Relaxed surfaces of Al2SiBeAs4 (I-4)

Miller indices refer to the conventional cell with roughly a = 5.5 Å, c = 11.0 Å. A slab's termination, or an adsorbate's site, needn't be the most stable one. Unless it was free, the lattice is the bulk crystal's, which may come from another functional.

A (100) slab with H added as an adsorbate (6 Al, 12 As, 3 Be, 1 H and 3 Si atoms, net moment 1 μB), relaxed in r2SCAN with the first 14 atoms held:
25
Lattice="5.5176 0 0 0 10.957 0 0 0 22.4378" pbc="T T F"
As 4.528 2.073 5.658
As 0.71 3.942 5.807
Al 2.666 2.915 7.158
Al 5.133 0.548 7.428
Si 5.17 5.601 7.351
Be 3.462 7.282 7.611
As 1.424 6.87 8.418
As 4.052 9.445 8.38
As 1.472 1.319 8.716
As 4.202 4.01 8.767
Be 0 2.626 9.969
Al 2.759 5.46 9.969
Al 0 8.254 9.969
Si 2.759 10.72 9.969
As 4.152 1.247 11.216
As 1.313 3.995 11.16
As 4.115 6.852 11.512
As 1.462 9.454 11.534
Be 2.121 7.413 12.282
Si 0.431 5.683 12.55
Al 2.766 2.725 12.678
Al 5.511 0.089 12.906
As 4.895 3.805 13.799
H 4.733 10.017 13.839
As 0.986 2.002 14.244

A (100) slab with H added as an adsorbate (6 Al, 12 As, 3 Be, 1 H and 3 Si atoms, net moment 1 μB), relaxed in r2SCAN with the first 14 atoms held:
25
Lattice="5.5176 0 0 0 10.957 0 0 0 22.4378" pbc="T T F"
As 4.528 2.073 5.658
As 0.71 3.942 5.807
Al 2.666 2.915 7.158
Al 5.133 0.548 7.428
Si 5.17 5.601 7.351
Be 3.462 7.282 7.611
As 1.424 6.87 8.418
As 4.052 9.445 8.38
As 1.472 1.319 8.716
As 4.202 4.01 8.767
Be 0 2.626 9.969
Al 2.759 5.46 9.969
Al 0 8.254 9.969
Si 2.759 10.72 9.969
As 4.065 1.28 11.165
As 1.31 3.988 11.239
As 4.151 6.811 11.532
As 1.53 9.459 11.522
Be 3.435 8.686 12.403
Al 5.464 0.056 12.684
Si 5.484 5.15 12.739
Al 2.589 2.565 12.776
H 4.325 9.625 13.129
As 4.478 3.514 14.171
As 0.739 1.709 14.301

A (100) slab (6 Al, 12 As, 3 Be and 3 Si atoms), relaxed in r2SCAN with the first 14 atoms held:
24
Lattice="5.5176 0 0 0 10.957 0 0 0 22.4378" pbc="T T F"
As 4.528 2.073 5.658
As 0.71 3.942 5.807
Al 2.666 2.915 7.158
Al 5.133 0.548 7.428
Si 5.17 5.601 7.351
Be 3.462 7.282 7.611
As 1.424 6.87 8.418
As 4.052 9.445 8.38
As 1.472 1.319 8.716
As 4.202 4.01 8.767
Be 0 2.626 9.969
Al 2.759 5.46 9.969
Al 0 8.254 9.969
Si 2.759 10.72 9.969
As 4.116 1.245 11.151
As 1.366 3.955 11.247
As 1.557 9.439 11.509
As 4.112 6.813 11.593
Si 5.151 4.84 12.413
Be 3.544 8.85 12.472
Al 2.522 2.384 12.733
Al 5.183 10.667 12.749
As 4.474 3.416 14.1
As 0.655 1.57 14.209
